Relaxed point defects in Mg3Hg2Se5 (I-4m2)

Each is one defect in a periodic cell, named by the atoms that it adds and removes. Nearby atoms may have rearranged, and its site needn't be the most stable one. Unless it was free, the lattice is the bulk crystal's, which may come from another functional.

One Se vacancy (Hg10Mg15Se24, charge +2), relaxed in r2SCAN+rVV10:
49
Lattice="8.5279 4.264 0 4.264 -8.5279 0 2.132 2.132 -14.9545" pbc="T T T"
Se 6.392 -4.261 -13.534
Se 10.637 -4.277 -13.536
Se 6.435 -0.008 -13.509
Se 10.705 -0.003 -13.543
Se 10.628 4.271 -13.518
Mg 4.265 0.007 -12.185
Mg 8.509 -4.264 -12.138
Mg 8.594 0.01 -12.133
Mg 12.816 0.005 -12.121
Mg 8.481 4.253 -12.125
Se 4.172 -2.111 -10.697
Se 8.61 -2.138 -10.691
Se 12.72 -2.128 -10.682
Se 4.354 2.125 -10.698
Se 8.534 2.129 -10.668
Hg 6.385 -1.683 -9.488
Hg 2.154 1.677 -9.475
Hg 6.456 1.987 -9.054
Hg 10.663 -2.142 -8.995
Hg 10.605 2.267 -9.042
Se 10.582 -4.329 -7.532
Se 10.738 0.051 -7.535
Se 6.449 -0.1 -7.437
Se 2.071 0.095 -7.429
Hg 4.26 -0.005 -5.972
Hg 8.651 0.044 -5.908
Hg 8.393 4.22 -5.893
Hg 3.803 -4.262 -5.498
Hg 8.994 -4.272 -5.486
Se 4.256 -6.466 -4.266
Se 4.273 -2.054 -4.273
Se 8.55 -2.057 -4.271
Se 4.267 2.041 -4.271
Se 8.532 2.127 -4.298
Mg 6.397 -6.384 -2.829
Mg 6.411 -2.154 -2.837
Mg 2.124 -2.081 -2.837
Mg 10.665 -2.127 -2.777
Mg 6.414 2.071 -2.832
Se 10.653 -4.3 -1.454
Se 6.405 -4.267 -1.437
Se 2.125 0.021 -1.416
Se 6.409 -0.037 -1.42
Se 10.676 0.039 -1.439
Mg 4.275 -4.252 -0.005
Mg 8.538 -4.276 -0.004
Mg 12.773 -4.267 -0.007
Mg 4.269 -0.016 -0.003
Mg 8.545 0.008 -0.001

One Se vacancy (Hg10Mg15Se24, charge -2), relaxed in r2SCAN+rVV10:
49
Lattice="8.5279 4.264 0 4.264 -8.5279 0 2.132 2.132 -14.9545" pbc="T T T"
Mg 10.659 2.088 -14.913
Mg 6.415 2.165 -14.943
Se 6.399 -4.258 -13.517
Se 10.706 -4.215 -13.471
Se 6.389 -0.005 -13.537
Se 10.666 4.273 -13.529
Se 10.65 -0.052 -13.438
Mg 8.53 -4.199 -12.007
Mg 8.474 -0.105 -11.971
Mg 4.269 0.005 -12.035
Mg 12.819 -0.049 -11.981
Mg 8.588 4.351 -11.966
Se 4.29 -2.139 -10.655
Se 8.536 2.125 -10.696
Se 4.29 2.155 -10.672
Se 8.292 -2.174 -10.456
Se 13.036 -2.099 -10.454
Hg 10.658 -2.137 -9.244
Hg 10.653 2.044 -9.029
Hg 6.445 2.211 -9.002
Hg 6.814 -6.094 -8.512
Hg 5.937 -2.496 -8.407
Se 10.601 -4.178 -7.468
Se 2.152 -0.065 -7.457
Se 10.709 -0.086 -7.474
Se 6.389 0.049 -7.457
Hg 8.006 -4.651 -6.541
Hg 4.736 -3.949 -6.454
Hg 8.555 -0.099 -5.898
Hg 8.499 4.353 -5.922
Hg 4.274 0.01 -5.791
Se 4.312 -6.154 -4.513
Se 8.476 -2.384 -4.518
Se 4.281 -2.193 -4.269
Se 8.536 2.136 -4.332
Se 4.252 2.211 -4.282
Mg 10.648 -2.126 -3.137
Mg 6.349 -6.373 -2.96
Mg 6.457 -2.145 -2.953
Mg 2.133 -2.145 -2.904
Mg 6.403 2.145 -2.919
Se 10.688 -4.2 -1.509
Se 10.615 -0.065 -1.49
Se 2.142 0.021 -1.458
Se 6.4 -4.263 -1.431
Se 6.421 -0.007 -1.448
Mg 4.27 -8.51 -0.022
Mg 4.232 -4.274 -0.037
Mg 8.559 -4.252 -0.027

One Se vacancy (Hg10Mg15Se24, charge +1, atomic moments summing to 0.6 μB), relaxed in r2SCAN+rVV10:
49
Lattice="8.5279 4.264 0 4.264 -8.5279 0 2.132 2.132 -14.9545" pbc="T T T"
Se 10.64 -4.275 -13.551
Se 10.701 -0.003 -13.561
Se 6.391 -4.261 -13.549
Se 6.431 -0.008 -13.522
Se 10.633 4.272 -13.526
Mg 8.511 -4.27 -12.151
Mg 4.267 0.006 -12.182
Mg 8.59 0.008 -12.144
Mg 12.812 0.008 -12.135
Mg 8.484 4.255 -12.134
Se 4.178 -2.117 -10.723
Se 8.619 -2.141 -10.735
Se 12.724 -2.125 -10.723
Se 4.358 2.128 -10.723
Se 8.539 2.129 -10.711
Hg 6.398 -1.712 -9.479
Hg 2.154 1.703 -9.463
Hg 10.669 -2.143 -8.988
Hg 6.477 1.988 -9.045
Hg 10.599 2.271 -9.035
Se 10.544 -4.337 -7.541
Se 10.771 0.06 -7.546
Se 6.458 -0.121 -7.436
Se 2.063 0.115 -7.425
Hg 4.265 -0.004 -5.977
Hg 8.669 0.044 -5.923
Hg 8.375 4.223 -5.911
Hg 3.807 -4.266 -5.479
Hg 8.981 -4.267 -5.468
Se 8.527 2.128 -4.284
Se 4.252 -6.482 -4.227
Se 4.273 -2.046 -4.24
Se 8.545 -2.041 -4.232
Se 4.256 2.034 -4.238
Mg 6.394 -6.395 -2.814
Mg 2.118 -2.082 -2.837
Mg 6.406 -2.145 -2.822
Mg 10.66 -2.127 -2.768
Mg 6.412 2.071 -2.833
Se 6.402 -4.267 -1.427
Se 10.653 -4.302 -1.442
Se 2.123 0.012 -1.396
Se 6.411 -0.028 -1.401
Se 10.674 0.041 -1.426
Mg 4.273 -4.252 -0.006
Mg 8.535 -4.277 -0.01
Mg 12.771 -4.27 -0.006
Mg 4.269 -0.015 -0.002
Mg 8.546 0.011 0.001

One Mg vacancy (Hg10Mg14Se25, charge -2), loosely relaxed in r2SCAN+rVV10:
49
Lattice="8.5279 4.264 0 4.264 -8.5279 0 2.132 2.132 -14.9545" pbc="T T T"
Se 6.392 -4.267 -13.55
Se 10.659 -4.261 -13.547
Se 6.391 0.003 -13.543
Se 10.666 -0.006 -13.54
Se 10.654 4.267 -13.541
Mg 8.524 -4.264 -12.122
Mg 4.264 0.006 -12.111
Mg 8.524 0.005 -12.12
Mg 12.801 -0.004 -12.109
Mg 8.518 4.273 -12.112
Se 4.264 -2.13 -10.681
Se 8.517 -2.128 -10.683
Se 12.802 -2.131 -10.667
Se 4.247 2.138 -10.672
Se 8.536 2.135 -10.68
Hg 10.651 -2.13 -9.052
Hg 6.398 2.121 -9.055
Hg 6.395 -6.396 -8.985
Hg 6.391 -2.168 -9.028
Hg 10.667 2.161 -9.029
Se 10.654 -4.266 -7.472
Se 6.362 -0.005 -7.474
Se 10.685 0.001 -7.472
Se 6.389 -4.259 -7.426
Se 2.125 -0.006 -7.429
Hg 8.522 -0.001 -5.878
Hg 8.564 -4.439 -5.777
Hg 8.473 4.44 -5.779
Hg 4.234 -4.412 -5.736
Hg 4.277 0.146 -5.743
Se 4.262 -2.132 -4.325
Se 8.539 -2.143 -4.321
Se 8.514 2.143 -4.323
Se 4.452 -6.403 -4.129
Se 4.074 2.136 -4.126
Mg 10.72 -2.139 -2.951
Mg 6.335 2.138 -2.951
Mg 6.39 -2.175 -2.854
Mg 2.133 -2.088 -2.855
Se 6.392 -4.291 -1.51
Se 10.656 -4.265 -1.466
Se 2.129 0.028 -1.512
Se 6.39 0.014 -1.463
Se 10.66 -0.014 -1.466
Mg 4.332 -4.26 -0.091
Mg 8.459 -4.262 -0.103
Mg 0.062 -0.002 -0.104
Mg 4.19 0 -0.092
Mg 8.527 -0.001 -0.046

One Mg vacancy (Hg10Mg14Se25, charge -1, atomic moments summing to 0.7 μB), relaxed in r2SCAN+rVV10:
49
Lattice="8.5279 4.264 0 4.264 -8.5279 0 2.132 2.132 -14.9545" pbc="T T T"
Se 6.393 0.007 -13.556
Se 10.66 4.276 -13.552
Se 6.391 -4.261 -13.544
Se 10.66 -4.261 -13.541
Se 10.657 -0.013 -13.549
Mg 8.524 -4.263 -12.115
Mg 4.266 0.004 -12.117
Mg 8.522 0.005 -12.12
Mg 12.793 -0.01 -12.111
Mg 8.526 4.272 -12.115
Se 4.259 -2.132 -10.675
Se 8.514 -2.126 -10.667
Se 12.801 -2.134 -10.655
Se 4.25 2.134 -10.664
Se 8.536 2.136 -10.668
Hg 10.652 -2.14 -9.058
Hg 6.398 2.122 -9.062
Hg 6.4 -6.4 -8.997
Hg 6.384 -2.178 -9.04
Hg 10.667 2.163 -9.038
Se 6.353 -0.009 -7.462
Se 10.685 -0.001 -7.461
Se 6.393 -4.264 -7.411
Se 10.652 -4.272 -7.449
Se 2.114 -0.008 -7.413
Hg 8.517 0.001 -5.891
Hg 4.23 -4.408 -5.753
Hg 8.559 -4.439 -5.767
Hg 4.269 0.142 -5.762
Hg 8.469 4.443 -5.766
Se 4.262 -2.131 -4.327
Se 8.555 -2.143 -4.329
Se 8.503 2.144 -4.329
Se 4.491 -6.389 -4.106
Se 4.052 2.122 -4.108
Mg 6.403 -2.176 -2.865
Mg 2.124 -2.08 -2.862
Mg 10.736 -2.129 -2.942
Mg 6.328 2.132 -2.937
Se 6.397 -4.312 -1.528
Se 10.659 -4.261 -1.48
Se 6.395 0.001 -1.472
Se 10.658 0.002 -1.475
Se 2.128 0.059 -1.531
Mg 4.322 -4.266 -0.09
Mg 8.477 -4.277 -0.101
Mg 0.051 0.015 -0.101
Mg 4.202 0.012 -0.093
Mg 8.528 -0.001 -0.042

One interstitial Se atom (Hg10Mg15Se26, charge -2), relaxed in r2SCAN+rVV10:
51
Lattice="8.5279 4.264 0 4.264 -8.5279 0 2.132 2.132 -14.9545" pbc="T T T"
Mg 6.589 2.35 -14.95
Se 8.542 4.252 -14.951
Mg 10.476 6.174 -14.948
Se 6.236 -4.323 -13.573
Se 10.676 -0.002 -13.631
Se 6.551 0.063 -13.568
Se 10.236 -4.229 -13.181
Se 11.092 4.241 -13.164
Mg 8.531 4.28 -12.351
Mg 8.634 -0.039 -12.139
Mg 12.702 0.053 -12.11
Mg 8.154 -4.289 -11.902
Mg 4.643 0.039 -11.883
Se 8.584 2.171 -10.787
Se 12.767 -2.156 -10.748
Se 4.401 -2.168 -10.558
Se 8.4 -2.078 -10.592
Se 4.253 2.142 -10.473
Hg 10.635 -2.176 -9.183
Hg 6.536 2.247 -9.152
Hg 10.683 2.213 -9.167
Hg 6.274 -6.553 -9.07
Hg 6.424 -2.125 -8.805
Se 10.539 0.012 -7.608
Se 6.472 -4.381 -7.468
Se 10.744 -4.232 -7.476
Se 6.34 0.139 -7.467
Se 2.091 -0.061 -7.39
Hg 4.186 -4.262 -6.158
Hg 8.643 -4.412 -5.867
Hg 8.465 0.11 -5.887
Hg 4.265 0.019 -5.795
Hg 8.497 4.275 -5.718
Se 8.529 -2.142 -4.504
Se 4.31 -6.252 -4.371
Se 4.201 -2.245 -4.41
Se 4.287 2.098 -4.173
Se 8.505 2.139 -4.187
Mg 6.411 -2.501 -3.094
Mg 10.621 -1.768 -3.063
Mg 6.344 -6.484 -2.815
Mg 2.182 -2.033 -2.83
Mg 6.401 2.113 -2.605
Se 10.674 -3.852 -1.789
Se 6.381 -0.437 -1.785
Se 6.453 -4.402 -1.389
Se 10.601 0.153 -1.389
Se 2.133 0 -1.318
Mg 8.748 -4.449 -0.016
Mg 4.264 -4.26 -0.001
Mg 8.32 0.181 -0.003

One interstitial Mg atom (Hg10Mg16Se25, charge +2), relaxed in r2SCAN+rVV10:
51
Lattice="8.5279 4.264 0 4.264 -8.5279 0 2.132 2.132 -14.9545" pbc="T T T"
Se 10.627 -4.257 -13.603
Se 10.656 4.259 -13.595
Se 6.365 -4.288 -13.533
Se 6.407 0.016 -13.532
Se 10.642 0.004 -13.503
Mg 8.506 4.269 -12.269
Mg 8.52 -4.227 -12.178
Mg 4.246 -0.026 -12.185
Mg 12.778 -0.088 -12.117
Mg 8.514 0.09 -12.106
Se 4.262 -2.169 -10.769
Se 8.481 -2.089 -10.756
Se 4.258 2.136 -10.791
Se 12.753 -2.245 -10.586
Se 8.489 2.252 -10.587
Hg 6.36 -2.12 -9.191
Hg 6.568 -6.32 -9.086
Hg 10.83 2.021 -9.086
Hg 10.4 -2.047 -9.03
Hg 6.151 2.059 -9.017
Mg 8.512 4.266 -8.945
Se 6.417 -4.213 -7.552
Se 10.669 -4.263 -7.471
Se 6.35 -0.059 -7.52
Se 2.117 -0.003 -7.509
Se 10.633 0.008 -7.448
Hg 4.308 -4.298 -5.961
Hg 8.456 0.024 -5.912
Hg 8.317 -4.218 -5.753
Hg 4.425 -0.053 -5.732
Hg 8.563 4.265 -5.683
Se 4.27 -6.34 -4.299
Se 4.241 -2.21 -4.322
Se 8.523 -2.08 -4.309
Se 4.254 2.137 -4.326
Se 8.503 2.086 -4.285
Mg 6.397 -6.395 -2.862
Mg 2.12 -2.158 -2.872
Mg 6.376 -2.134 -2.882
Mg 10.66 -2.121 -2.877
Mg 6.371 2.146 -2.852
Se 6.375 -4.259 -1.465
Se 10.638 -4.244 -1.465
Se 2.12 -0.013 -1.491
Se 6.383 -0.006 -1.471
Se 10.663 -0.009 -1.447
Mg 12.787 -4.258 -0.061
Mg 4.244 -0.013 -0.058
Mg 4.259 -4.266 -0.006
Mg 8.501 -4.23 -0.043
Mg 8.522 -0.025 -0.045

One interstitial Mg atom (Hg10Mg16Se25, charge +1, atomic moments summing to 0.6 μB), relaxed in r2SCAN+rVV10:
51
Lattice="8.5279 4.264 0 4.264 -8.5279 0 2.132 2.132 -14.9545" pbc="T T T"
Se 10.628 -4.257 -13.619
Se 10.656 4.26 -13.613
Se 6.36 -4.29 -13.543
Se 6.412 0.019 -13.543
Se 10.642 0.004 -13.508
Mg 8.508 4.268 -12.28
Mg 8.52 -4.227 -12.191
Mg 4.247 -0.031 -12.198
Mg 12.778 -0.098 -12.114
Mg 8.514 0.102 -12.104
Se 4.274 -2.173 -10.806
Se 8.48 -2.087 -10.796
Se 4.259 2.133 -10.84
Se 12.755 -2.256 -10.616
Se 8.503 2.263 -10.615
Hg 6.369 -2.124 -9.182
Hg 6.592 -6.327 -9.076
Hg 10.86 2.033 -9.075
Hg 10.393 -2.052 -9.036
Hg 6.144 2.065 -9.027
Mg 8.51 4.267 -8.946
Se 10.672 -4.258 -7.478
Se 6.42 -4.214 -7.55
Se 6.344 -0.055 -7.526
Se 2.108 -0.007 -7.509
Se 10.633 0.005 -7.452
Hg 4.306 -4.298 -5.959
Hg 8.456 0.026 -5.919
Hg 8.325 -4.215 -5.755
Hg 4.426 -0.049 -5.738
Hg 8.556 4.262 -5.68
Se 4.264 -6.335 -4.266
Se 4.232 -2.205 -4.295
Se 8.52 -2.076 -4.278
Se 4.25 2.137 -4.293
Se 8.494 2.078 -4.249
Mg 6.392 -6.392 -2.854
Mg 2.114 -2.161 -2.863
Mg 6.37 -2.136 -2.878
Mg 10.655 -2.118 -2.867
Mg 6.365 2.141 -2.839
Se 10.635 -4.244 -1.452
Se 2.119 -0.013 -1.48
Se 6.382 -0.012 -1.455
Se 6.373 -4.257 -1.448
Se 10.665 -0.009 -1.427
Mg 12.785 -4.256 -0.064
Mg 4.241 -0.014 -0.06
Mg 4.259 -4.266 0.001
Mg 8.498 -4.226 -0.04
Mg 8.522 -0.029 -0.044

One interstitial Hg atom (Hg11Mg15Se25, charge +2), relaxed in r2SCAN+rVV10:
51
Lattice="8.5279 4.264 0 4.264 -8.5279 0 2.132 2.132 -14.9545" pbc="T T T"
Se 6.332 -4.228 -13.659
Se 10.727 -0.041 -13.651
Se 10.662 4.26 -13.744
Se 10.686 -4.291 -13.528
Se 6.374 0.034 -13.524
Mg 8.444 -4.246 -12.295
Mg 8.614 0.001 -12.288
Mg 4.152 -0.028 -12.24
Mg 12.797 0.007 -12.176
Mg 8.643 4.299 -12.244
Se 8.525 -2.126 -10.85
Se 3.936 2.145 -10.821
Se 8.846 2.134 -10.813
Se 4.096 -2.121 -10.742
Se 12.984 -2.134 -10.748
Hg 6.39 2.137 -10.658
Hg 6.342 -2.251 -9.458
Hg 10.732 -2.056 -9.489
Hg 10.823 2.054 -8.762
Hg 6.251 -6.336 -8.746
Hg 6.399 2.132 -7.648
Se 6.401 -4.078 -7.512
Se 10.624 -0.206 -7.539
Se 10.681 -3.94 -7.437
Se 6.368 -0.323 -7.433
Se 2.129 -0.01 -7.406
Hg 4.222 -4.265 -5.963
Hg 8.482 -4.163 -5.847
Hg 8.56 -0.109 -5.841
Hg 4.227 -0.067 -5.737
Hg 8.549 4.335 -5.739
Se 8.518 2.092 -4.387
Se 4.286 2.172 -4.383
Se 4.306 -6.31 -4.293
Se 4.239 -2.22 -4.296
Se 8.537 -2.136 -4.21
Mg 6.448 -6.358 -2.903
Mg 6.364 -2.16 -2.869
Mg 2.094 -2.124 -2.913
Mg 10.71 -2.127 -2.868
Mg 6.406 2.103 -2.933
Se 10.674 -4.298 -1.537
Se 2.154 0.023 -1.528
Se 6.361 -0.013 -1.506
Se 10.663 0.023 -1.506
Se 6.408 -4.269 -1.44
Mg 4.274 -8.489 -0.14
Mg 8.572 -4.313 -0.086
Mg 4.245 -4.208 -0.078
Mg 4.253 0.002 -0.071
Mg 8.52 -0.048 -0.137

Se in place of one Mg atom (Hg10Mg14Se26, charge +2), loosely relaxed in r2SCAN+rVV10:
50
Lattice="8.5279 4.264 0 4.264 -8.5279 0 2.132 2.132 -14.9545" pbc="T T T"
Mg 6.327 -2.135 -14.882
Mg 10.71 -2.123 -14.868
Mg 14.845 -2.14 -14.865
Mg 6.432 2.128 -14.88
Mg 10.647 2.128 -14.95
Se 6.381 -4.265 -13.481
Se 10.648 -4.264 -13.487
Se 6.385 -0.006 -13.485
Se 10.631 0.019 -13.494
Se 10.663 4.241 -13.497
Mg 4.253 0 -12.051
Mg 12.767 0.02 -12.059
Mg 8.528 4.25 -12.061
Mg 8.516 -4.242 -12.049
Mg 8.515 0.005 -12.041
Se 12.75 -2.13 -10.663
Se 4.284 2.143 -10.651
Se 4.257 -2.126 -10.629
Se 8.511 -2.12 -10.618
Se 8.517 2.134 -10.623
Hg 6.38 -6.404 -9.183
Hg 10.648 -2.177 -9.074
Hg 6.377 -2.08 -9.06
Hg 10.655 2.054 -9.079
Hg 6.391 2.168 -9.067
Se 6.382 -4.283 -7.535
Se 2.132 0.002 -7.547
Se 10.654 -4.263 -7.414
Se 6.403 0.039 -7.44
Se 10.623 -0.043 -7.441
Hg 4.269 -4.03 -6.035
Hg 8.45 -4.007 -6.005
Hg 4.23 -0.196 -6.013
Hg 8.6 4.005 -6.012
Hg 8.509 -0.003 -5.855
Se 4.45 -6.411 -4.378
Se 4.089 2.153 -4.381
Se 4.254 -2.127 -4.228
Se 8.631 -2.117 -4.23
Se 8.41 2.119 -4.234
Se 6.391 -6.395 -2.89
Mg 2.063 -2.198 -2.899
Mg 6.446 -2.065 -2.899
Mg 10.783 -2.142 -2.819
Mg 6.269 2.141 -2.812
Se 10.647 -4.262 -1.426
Se 6.394 -4.154 -1.359
Se 2.102 -0.111 -1.357
Se 6.368 0.011 -1.43
Se 10.66 -0.015 -1.435

Se in place of one Mg atom (Hg10Mg14Se26, charge -2), relaxed in r2SCAN+rVV10:
50
Lattice="8.5279 4.264 0 4.264 -8.5279 0 2.132 2.132 -14.9545" pbc="T T T"
Mg 5.967 -2.176 -14.705
Se 10.653 -4.305 -13.623
Se 10.622 4.191 -13.558
Se 6.358 -4.39 -13.498
Se 10.764 -0.064 -13.547
Se 6.226 0.09 -13.375
Mg 8.545 -4.279 -12.171
Mg 8.537 -0.078 -12.243
Mg 8.478 4.224 -12.154
Mg 12.797 -0.097 -12.026
Mg 4.114 0.027 -11.988
Se 8.562 2.056 -10.766
Se 4.281 -2.171 -10.682
Se 8.525 -2.156 -10.738
Se 12.832 -2.234 -10.642
Se 4.213 2.179 -10.636
Hg 6.45 2.011 -9.163
Hg 6.437 -2.169 -9.06
Hg 10.654 -2.149 -9.106
Hg 10.664 2.171 -9.093
Hg 6.418 -6.39 -8.923
Se 10.646 -4.333 -7.603
Se 10.65 -0.011 -7.553
Se 6.324 -0.03 -7.499
Se 6.334 -4.238 -7.429
Se 2.072 -0.05 -7.448
Hg 8.557 -4.371 -5.913
Hg 8.486 0.015 -5.945
Hg 4.109 -4.469 -5.79
Hg 4.166 -0.034 -5.777
Hg 8.327 4.409 -5.838
Se 8.617 -2.134 -4.414
Se 8.604 2.131 -4.385
Se 4.321 -2.239 -4.309
Se 4.306 2.109 -4.325
Se 4.491 -6.459 -4.211
Mg 10.775 -2.213 -3.004
Mg 6.465 2.128 -2.971
Mg 6.506 -2.352 -2.91
Mg 2.179 -2.159 -2.87
Se 7.07 -4.925 -2.356
Se 6.397 -0.022 -1.574
Se 10.771 -4.291 -1.488
Se 2.153 -0.052 -1.546
Se 10.558 -0.096 -1.516
Se 6.011 -3.526 -0.612
Mg 8.509 -4.349 -0.231
Mg 4.22 -0.074 -0.15
Mg 0.12 -0.081 -0.106
Mg 8.449 -0.082 -0.065

Se in place of one Mg atom (Hg10Mg14Se26, charge +1, atomic moments summing to 0.6 μB), relaxed in r2SCAN+rVV10:
50
Lattice="8.5279 4.264 0 4.264 -8.5279 0 2.132 2.132 -14.9545" pbc="T T T"
Mg 6.311 -2.141 -14.856
Mg 2.134 2.116 -14.923
Mg 6.371 2.127 -14.927
Mg 10.649 2.133 -14.941
Mg 10.727 -2.136 -14.849
Se 6.384 -4.286 -13.481
Se 10.657 -4.281 -13.477
Se 6.379 0.004 -13.475
Se 10.651 0.019 -13.481
Se 10.652 4.248 -13.493
Mg 8.52 -4.265 -12.059
Mg 4.244 0 -12.054
Mg 8.516 -0.004 -12.057
Mg 12.785 -0.001 -12.051
Mg 8.528 4.245 -12.056
Se 4.266 -2.133 -10.64
Se 8.53 -2.135 -10.643
Se 12.784 -2.141 -10.649
Se 4.249 2.132 -10.639
Se 8.496 2.12 -10.635
Hg 6.38 -6.338 -9.077
Hg 6.403 -2.088 -9.079
Hg 10.668 -2.126 -9.073
Hg 10.644 2.108 -9.108
Hg 6.362 2.154 -9.06
Se 6.367 -4.23 -7.476
Se 10.676 -4.247 -7.462
Se 2.145 0.003 -7.527
Se 6.408 0.02 -7.451
Se 10.59 0.004 -7.474
Hg 4.199 -4.217 -5.967
Hg 8.511 -4.173 -5.967
Hg 4.253 -0.268 -5.982
Hg 8.587 3.973 -5.998
Hg 8.505 -0.045 -5.829
Se 4.266 -6.472 -4.429
Se 4.242 2.086 -4.443
Se 4.253 -2.202 -4.228
Se 8.575 -2.17 -4.243
Se 8.46 2.086 -4.22
Se 6.381 -5.962 -3.153
Mg 6.42 -2.061 -2.865
Mg 2.097 -2.117 -2.828
Mg 10.714 -2.136 -2.819
Mg 6.305 2.149 -2.818
Se 10.654 -4.261 -1.412
Se 2.117 -0.021 -1.396
Se 6.372 0.028 -1.412
Se 10.655 -0.006 -1.426
Se 6.391 -4.1 -1.267

Se in place of one Mg atom (Hg10Mg14Se26, charge -1, atomic moments summing to 0.6 μB), relaxed in r2SCAN+rVV10:
50
Lattice="8.5279 4.264 0 4.264 -8.5279 0 2.132 2.132 -14.9545" pbc="T T T"
Mg 6.243 -2.133 -14.893
Se 6.386 -4.271 -13.486
Se 10.654 -4.27 -13.512
Se 6.333 0.028 -13.486
Se 10.701 -0.03 -13.528
Se 10.641 4.254 -13.527
Mg 8.531 -0.037 -12.166
Mg 8.53 -4.26 -12.084
Mg 4.217 0.017 -12.062
Mg 12.783 -0.016 -12.06
Mg 8.516 4.258 -12.09
Se 4.248 -2.132 -10.665
Se 8.525 -2.128 -10.684
Se 12.81 -2.15 -10.659
Se 8.524 2.09 -10.723
Se 4.225 2.144 -10.642
Hg 6.408 -2.154 -9.083
Hg 10.671 -2.106 -9.086
Hg 6.416 2.067 -9.111
Hg 10.637 2.146 -9.088
Hg 6.403 -6.415 -8.983
Se 10.629 -4.285 -7.566
Se 6.232 -4.253 -7.468
Se 1.919 -0.04 -7.47
Se 6.352 -0.031 -7.492
Se 10.574 0.006 -7.491
Hg 8.428 -4.275 -6.037
Hg 4.088 -0.24 -6.04
Hg 4.058 -4.508 -5.79
Hg 8.446 -0.024 -5.835
Hg 8.251 4.339 -5.723
Se 4.608 2.017 -4.625
Se 4.256 -2.216 -4.325
Se 8.513 -2.216 -4.314
Se 8.542 2.104 -4.281
Se 4.404 -6.451 -4.171
Mg 10.707 -2.132 -2.957
Mg 2.147 -2.1 -2.866
Mg 6.374 -2.061 -2.898
Mg 6.396 2.192 -2.823
Se 7.453 -5.815 -2.641
Se 2.135 -0.012 -1.457
Se 10.606 -0.016 -1.48
Se 10.737 -4.197 -1.429
Se 6.381 0.045 -1.432
Se 6.301 -3.912 -1.15
Mg 8.562 -4.33 -0.093
Mg 0.069 0.014 -0.014
Mg 4.214 0.011 -0.04
Mg 8.51 -0.027 -0.007

Mg in place of one Se atom (Hg10Mg16Se24, charge +2), loosely relaxed in r2SCAN+rVV10:
50
Lattice="8.5279 4.264 0 4.264 -8.5279 0 2.132 2.132 -14.9545" pbc="T T T"
Mg 10.643 2.157 -14.953
Mg 6.426 -2.115 -14.939
Mg 2.167 2.127 -14.943
Mg 6.425 2.132 -14.937
Se 10.618 -0.006 -13.552
Se 6.441 -4.261 -13.517
Se 10.699 -4.249 -13.496
Se 6.398 0.006 -13.468
Se 10.669 4.269 -13.466
Mg 12.773 0.03 -12.238
Mg 8.579 -4.271 -12.075
Mg 8.539 -0.001 -12.058
Mg 8.535 4.347 -12.059
Mg 4.268 -0.03 -12.048
Se 8.539 2.177 -10.664
Se 4.383 -2.199 -10.57
Se 8.44 -2.152 -10.612
Se 4.218 2.115 -10.621
Se 12.863 -1.997 -10.55
Hg 6.383 1.799 -9.188
Hg 10.649 2.607 -9.199
Hg 10.549 -2.302 -9.114
Mg 4.214 -4.205 -8.978
Hg 6.656 -5.765 -8.749
Hg 6.751 -2.996 -8.641
Se 6.456 -0.402 -7.653
Se 10.69 -4.458 -7.587
Se 10.642 0.107 -7.596
Se 2.18 0.362 -7.528
Hg 4.366 -0.029 -6.064
Hg 8.56 4.278 -6.002
Hg 8.18 0.119 -5.821
Hg 9.037 -4.236 -5.611
Hg 3.712 -4.282 -5.535
Se 4.311 2.055 -4.368
Se 4.261 -6.462 -4.286
Se 4.286 -2.065 -4.327
Se 8.579 -2.067 -4.303
Se 8.574 2.187 -4.34
Mg 6.445 -6.392 -2.892
Mg 6.424 -2.172 -2.871
Mg 6.422 2.114 -2.871
Mg 2.171 -2.102 -2.84
Mg 10.681 -2.128 -2.775
Se 6.405 -4.284 -1.462
Se 6.405 -0.021 -1.47
Se 10.683 -4.294 -1.431
Se 2.159 0.024 -1.439
Se 10.674 0.033 -1.415
Mg 8.532 -4.281 -0.019

Mg in place of one Se atom (Hg10Mg16Se24, charge +4), loosely relaxed in r2SCAN+rVV10:
50
Lattice="8.5279 4.264 0 4.264 -8.5279 0 2.132 2.132 -14.9545" pbc="T T T"
Mg 6.491 2.09 -14.89
Se 10.749 0.015 -13.671
Se 6.51 -4.229 -13.563
Se 10.744 -4.257 -13.535
Se 10.654 4.291 -13.467
Se 6.524 -0.062 -13.438
Mg 12.864 -0.005 -12.334
Mg 8.63 -4.228 -12.174
Mg 4.308 0.039 -12.232
Mg 8.731 0.092 -12.166
Mg 8.528 4.355 -12.08
Se 4.379 2.142 -10.756
Se 8.944 -2.073 -10.711
Se 8.596 2.194 -10.661
Se 4.077 -2.18 -10.628
Se 12.664 -1.974 -10.544
Hg 6.537 -1.948 -10.169
Hg 2.228 1.655 -9.522
Mg 12.457 0.066 -9.111
Hg 6.466 1.998 -9.113
Hg 10.143 2.255 -8.606
Hg 10.259 -2.151 -8.366
Se 6.518 -0.309 -7.775
Se 10.225 -4.506 -7.403
Se 1.916 0.258 -7.363
Se 10.898 0.105 -7.193
Hg 4.347 0.019 -6.418
Hg 8.14 0.167 -5.862
Hg 8.075 4.173 -5.94
Hg 8.715 -4.319 -4.985
Hg 4.254 -4.25 -4.777
Se 8.642 -1.931 -4.266
Se 4.378 -1.829 -4.342
Se 4.349 1.798 -4.326
Se 8.601 2.157 -4.313
Se 4.323 -6.645 -4.199
Mg 2.244 -2.042 -2.864
Mg 6.52 -6.529 -2.796
Mg 6.493 -2.073 -2.819
Mg 6.473 2.053 -2.824
Mg 10.729 -2.119 -2.712
Se 6.463 -4.293 -1.569
Se 10.7 -4.318 -1.463
Se 10.772 0.088 -1.465
Se 6.47 -0.009 -1.372
Se 2.205 -0.046 -1.322
Mg 8.555 -4.299 -0.075
Mg 4.388 -4.236 -0.059
Mg 0.025 -0.009 -0.003
Mg 8.627 0.079 -0.036
